Relaxed surfaces of Tl2Te19Ga4In4 (P-4)

Miller indices refer to the conventional cell with roughly a = 11.8 Å, c = 7.2 Å. A slab's termination, or an adsorbate's site, needn't be the most stable one. Unless it was free, the lattice is the bulk crystal's, which may come from another functional.

A (110) slab (8 Ga, 8 In, 38 Te and 4 Tl atoms), relaxed in r2SCAN with the first 26 atoms held:
58
Lattice="7.1683 0 0 0 16.673 0 0 0 29.918" pbc="T T F"
Te 7.023 2.733 11.336
Te 7.047 11.014 11.409
In 1.742 4.202 12.78
Ga 5.408 4.219 12.784
Tl 1.721 0 12.859
Tl 5.448 0 12.859
Te 0 8.336 12.859
In 1.742 12.471 12.937
Ga 5.408 12.454 12.933
Te 3.693 2.798 14.325
Te 7.047 5.659 14.308
Te 3.686 11.015 14.367
Te 7.023 13.94 14.382
Te 3.482 6.828 15.537
Te 0.122 9.786 15.536
Te 0.145 1.523 15.592
Te 3.476 15.206 15.656
Te 3.575 4.168 17.027
Ga 1.76 8.262 16.976
In 5.426 8.258 16.993
Te 3.593 12.505 17.027
Ga 1.76 0.075 17.077
In 5.426 0.078 17.061
Te 3.476 9.803 18.397
Te 3.482 1.508 18.517
Te 0.145 6.813 18.462
Te 0.189 1.411 7.145
Te 0.172 9.867 7.202
Te 3.435 6.929 7.384
Te 3.464 15.147 7.404
In 5.48 0.07 8.638
Ga 1.715 0.034 8.71
In 5.434 8.543 8.677
Ga 1.718 8.502 8.758
Te 3.521 12.626 8.949
Te 3.531 4.516 8.954
Te 3.495 1.48 10.162
Te 0.076 6.941 10.181
Te 0.107 15.202 10.195
Te 3.475 9.794 10.298
Te 3.69 5.783 11.409
Te 3.7 13.901 11.383
Te 0.125 15.209 18.572
Te 7.065 2.753 19.658
Te 3.669 5.537 19.712
Te 3.663 13.918 19.705
Te 7.026 10.986 19.826
Te 7.093 0.004 20.911
Tl 1.489 8.089 21.112
Tl 5.068 8.6 21.202
Ga 5.36 12.503 21.23
Ga 5.365 4.079 21.281
In 1.779 12.457 21.271
In 1.802 4.031 21.36
Te 7.025 14.072 22.575
Te 7.028 5.596 22.667
Te 3.754 2.7 22.754
Te 3.725 11.206 22.835

A (210) slab (8 Ga, 8 In, 38 Te and 4 Tl atoms), relaxed in r2SCAN with the first 33 atoms held:
58
Lattice="7.1683 0 0 0 26.3623 0 0 0 28.6074" pbc="T T F"
Ga 5.408 1.246 11.79
In 1.742 1.261 11.798
Ga 1.76 14.554 11.806
In 5.426 14.563 11.792
Te 7.023 8.347 12.472
Te 3.482 21.448 12.481
Te 0.122 12.653 12.69
Te 3.686 25.79 12.694
Tl 1.721 5.272 13.053
Tl 5.448 5.272 13.053
Te 3.575 18.454 13.053
Te 3.686 11.117 13.411
Te 0.122 24.254 13.416
Te 7.023 2.198 13.633
Te 3.482 15.459 13.625
In 1.742 9.284 14.308
Ga 5.408 9.298 14.316
In 5.426 22.344 14.314
Ga 1.76 22.353 14.299
Te 3.476 2.996 15.243
Te 7.047 16.18 15.161
Te 3.693 7.463 15.329
Te 0.145 20.509 15.251
Te 3.593 0 15.689
Te 0 13.181 15.689
Te 3.693 18.899 16.049
Te 0.145 5.853 16.128
Te 3.476 23.366 16.135
Te 7.047 10.182 16.218
Ga 1.76 4.009 17.079
In 5.426 4.018 17.064
In 1.742 17.078 17.071
Ga 5.408 17.064 17.062
Te 7.029 19.028 7.196
Te 3.719 21.856 8.051
Tl 1.94 15.997 8.216
Tl 5.618 16.153 8.158
In 1.797 20.1 8.935
Ga 5.363 20.081 8.948
Te 7.026 0.28 9.949
Te 3.454 13.674 9.947
Te 3.686 18.155 9.961
Te 7.088 23.608 10.726
Te 3.699 2.995 10.776
Te 0.139 16.503 10.964
Te 7.047 20.66 10.972
Te 3.481 11.002 17.67
Te 3.688 15.047 17.671
Te 3.508 7.932 18.042
Te 0.138 2.249 18.082
Te 0.073 13.637 18.684
Te 3.472 5.056 18.819
Te 7.001 17.893 18.92
Ga 1.697 11.704 19.501
In 5.476 11.604 19.565
Te 3.685 15.403 20.414
Te 0.209 9.937 20.657
Te 3.45 12.829 21.308

A (120) slab (8 Ga, 8 In, 38 Te and 4 Tl atoms), relaxed in r2SCAN with the first 33 atoms held:
58
Lattice="7.1683 0 0 0 26.3623 0 0 0 28.6126" pbc="T T F"
Ga 1.76 14.524 11.574
In 5.426 14.507 11.576
In 1.742 1.403 11.669
Ga 5.408 1.405 11.685
Te 7.047 20.676 12.425
Te 3.476 7.427 12.472
Te 3.686 3.22 12.598
Te 0.122 16.371 12.565
Tl 1.721 10.545 12.979
Tl 5.448 10.545 12.979
Te 3.575 23.726 12.979
Te 0.122 4.718 13.393
Te 3.686 17.87 13.361
Te 7.047 0.414 13.533
Te 3.476 13.663 13.486
In 1.742 19.687 14.29
Ga 5.408 19.685 14.273
Ga 1.76 6.566 14.384
In 5.426 6.583 14.382
Te 3.482 25.981 15.031
Te 7.023 12.854 15.09
Te 3.693 21.596 15.133
Te 0.145 8.433 15.288
Te 0 2.636 15.615
Te 3.593 15.817 15.615
Te 0.145 23.201 15.942
Te 3.693 10.038 16.097
Te 7.023 18.781 16.14
Te 3.482 5.654 16.199
Ga 1.76 25.069 16.847
In 5.426 25.052 16.848
In 1.742 11.948 16.941
Ga 5.408 11.95 16.958
Te 3.463 23.216 7.14
Tl 1.912 26.061 8
Tl 5.584 26.129 8.015
Te 0.155 20.513 8.127
In 5.383 22.341 9.008
Ga 1.822 22.358 9.028
Te 7.018 2.214 9.751
Te 3.469 15.192 9.751
Te 0.135 24.181 10.028
Te 0.079 18.585 10.589
Te 0.137 12.629 10.715
Te 3.705 25.856 10.75
Te 3.488 21.472 10.91
Te 7.076 4.912 17.697
Te 3.683 13.809 17.783
Te 0.122 0.56 17.856
Te 3.643 7.668 18.1
Te 3.689 2.201 18.435
Te 7.025 11.13 18.809
Te 3.459 24.301 18.84
Ga 5.486 3.948 19.586
In 1.698 3.952 19.652
Te 3.621 0.226 20.354
Te 3.728 5.78 20.406
Te 7.006 3.016 21.445
